Relaxed structures: P212121 KAs(001) on P42/mnm FeF2(110)

1 cell of KAs(001) on 2 of FeF2(110), with [010] along [1-10]; the film is strained by +4.1% and −1.5% in the plane and −0.9% along its normal. The learned potential PET-MAD placed the film on the substrate, for up to three pairs of terminations. DFT then relaxed up to 6 Å on each side of the interface, with the rest of the substrate held and the rest of the film rigid, and the same atoms of each slab alone.

The interface (16 As, 56 F, 28 Fe and 16 K atoms), relaxed in r2SCAN+rVV10:
116
Lattice="0 6.5312 0 -6.6611 0 0 0 0 57.6" pbc="T T F"
F -6.644 3.262 6.551
F -3.314 3.262 6.551
Fe -4.981 3.268 7.607
Fe -1.65 3.268 7.607
F -4.988 1.203 7.665
F -1.658 1.203 7.665
F -4.986 5.334 7.657
F -1.655 5.334 7.657
Fe -6.652 0.003 7.862
Fe -3.321 0.003 7.862
F -3.333 3.274 9.044
F -0.003 3.274 9.044
F -6.658 6.526 9.799
F -3.327 6.526 9.799
F -4.997 1.973 11.036
F -1.666 1.973 11.036
Fe -3.332 3.266 10.993
Fe -0.002 3.266 10.993
F -4.997 4.559 11.036
F -1.666 4.559 11.036
Fe -4.994 0 11.079
Fe -1.663 0 11.079
F -3.33 0 12.307
F 0 0 12.307
F -3.33 3.266 12.977
F 0 3.266 12.977
Fe -3.33 0 14.275
Fe 0 0 14.275
F -4.996 1.298 14.275
F -1.665 1.298 14.275
Fe -4.996 3.266 14.275
Fe -1.665 3.266 14.275
F -4.996 5.233 14.275
F -1.665 5.233 14.275
F -3.33 3.266 15.573
F 0 3.266 15.573
F -3.33 0 16.243
F 0 0 16.243
Fe -4.996 0 17.541
Fe -1.665 0 17.541
F -4.996 1.968 17.541
F -1.665 1.968 17.541
Fe -3.33 3.266 17.541
Fe 0 3.266 17.541
F -4.996 4.564 17.541
F -1.665 4.564 17.541
F -3.33 0 18.839
F 0 0 18.839
F -3.33 3.266 19.508
F 0 3.266 19.508
Fe -3.33 0 20.806
Fe 0 0 20.806
F -4.996 1.298 20.806
F -1.665 1.298 20.806
Fe -4.996 3.266 20.806
Fe -1.665 3.266 20.806
F -4.996 5.233 20.806
F -1.665 5.233 20.806
F -3.33 3.266 22.104
F 0 3.266 22.104
F -3.33 0 22.774
F 0 0 22.774
F -4.994 1.977 24.049
Fe -4.961 0.015 24.106
Fe -1.698 0.014 24.099
F -1.669 1.98 24.067
Fe -6.658 3.271 24.059
Fe -3.335 3.274 24.064
F -4.99 4.579 24.082
F -1.672 4.575 24.102
F -0.005 0.084 25.286
F -3.322 6.529 25.537
F -3.35 3.119 26.015
F -6.648 3.31 26.022
Fe -6.656 6.03 27.155
Fe -1.683 3.037 27.257
F -4.942 5.105 27.345
F -5.214 1.087 27.39
F -1.464 1.055 27.444
Fe -4.982 3.079 27.397
F -1.697 5.091 27.439
Fe -3.341 6.484 27.683
F -3.288 3.086 28.506
F -0.064 3.288 28.52
K -6.6 1.14 29.698
As -3.587 0.322 30.296
K -1.859 4.074 30.411
As -5.219 5.114 31.054
As -1.908 0.981 32.032
K -5.038 2.197 32.604
As -0.184 5.86 32.804
K -3.583 5.581 33.957
K -1.226 2.465 34.83
As -4.555 2.623 35.986
K -6.337 5.434 36.324
As -2.968 4.309 36.907
As -6.299 1.891 37.652
K -3.006 0.766 38.236
As -1.226 3.578 38.574
K -4.558 3.735 39.729
K -0.178 0.47 40.552
As -3.507 0.312 41.708
K -1.73 4.031 42.046
As -5.097 5.157 42.628
As -1.769 1.043 43.376
K -5.061 2.169 43.957
As -0.177 5.888 44.295
K -3.509 5.73 45.452
K -1.157 2.438 46.288
As -4.541 2.593 47.456
K -6.276 5.433 47.785
As -2.922 4.294 48.301
As -6.233 1.888 49.183
K -2.722 0.768 49.605
As -1.244 3.6 49.993
K -4.655 3.93 51.046

The strained slab of P212121 KAs(001) alone (16 As and 16 K atoms), relaxed in r2SCAN+rVV10:
32
Lattice="0 6.5312 0 -6.6611 0 0 0 0 35.84" pbc="T T F"
K -0.051 0.686 7.048
As -3.508 0.309 8.051
K -2.009 4.02 8.462
As -5.178 5.123 8.868
As -1.822 1.012 9.745
K -5.119 2.151 10.304
As -0.199 5.831 10.599
K -3.581 5.689 11.755
K -1.225 2.485 12.6
As -4.554 2.643 13.756
K -6.336 5.455 14.094
As -2.967 4.33 14.677
As -6.298 1.912 15.422
K -3.005 0.786 16.006
As -1.225 3.598 16.344
K -4.557 3.755 17.5
K -0.177 0.49 18.322
As -3.507 0.333 19.478
K -1.73 4.051 19.817
As -5.096 5.177 20.398
As -1.768 1.063 21.146
K -5.06 2.189 21.727
As -0.177 5.908 22.065
K -3.509 5.75 23.222
K -1.157 2.459 24.058
As -4.541 2.613 25.226
K -6.276 5.454 25.555
As -2.922 4.314 26.071
As -6.233 1.908 26.953
K -2.722 0.788 27.375
As -1.244 3.62 27.764
K -4.654 3.95 28.816
